Relaxed crystal structures

YH3 (P63cm), relaxed in r2SCAN:
{"group": "P6_3cm", "cell": {"a": 6.331, "c": 6.607}, "sites": [["Y", "6c", 0.6709, 0, 0.25], ["H", "6c", 0.3, 0, 0.0902], ["H", "6c", 0.3571, 0, 0.4086], ["H", "2a", 0, 0, 0.3153], ["H", "4b", "1/3", "2/3", 0.2047]]}

YH3 (P63), relaxed in r2SCAN:
{"group": "P6_3", "cell": {"a": 6.334, "c": 6.603}, "sites": [["Y", "6c", 0.6687, 0.9971, 0.25], ["H", "6c", 0.2992, -0.0037, 0.0902], ["H", "6c", 0.3497, 0.9836, 0.4092], ["H", "2a", 0, 0, 0.315], ["H", "2b", "1/3", "2/3", 0.194], ["H", "2b", "1/3", "2/3", 0.7202]]}

RbKGa2H4 (Amm2), relaxed in r2SCAN:
{"group": "Amm2", "cell": {"a": 4.568, "b": 5.557, "c": 11.997}, "sites": [["K", "2a", 0, 0, 0.346], ["Rb", "2b", 0.5, 0, 0.64], ["Ga", "2a", 0, 0, 0.0442], ["Ga", "2b", 0.5, 0, 0.949], ["H", "4d", 0, 0.2201, 0.1349], ["H", "4e", 0.5, 0.2256, 0.8602]]}

RbInH2 (Pmma), relaxed in r2SCAN:
{"group": "Pmma", "cell": {"a": 5.148, "b": 5.599, "c": 6.338}, "sites": [["Rb", "2f", 0.25, 0.5, 0.7152], ["In", "2e", 0.25, 0, 0.1078], ["H", "4k", 0.25, 0.2509, 0.2916]]}

RbInH2 (I41/amd), relaxed in r2SCAN:
{"group": "I4_1/amd", "origin": 2, "cell": {"a": 5.304, "c": 26.366}, "sites": [["Rb", "8e", 0, 0.25, 0.1725], ["In", "8e", 0, 0.25, 0.0245], ["H", "16h", 0, 0.497, 0.3209]]}
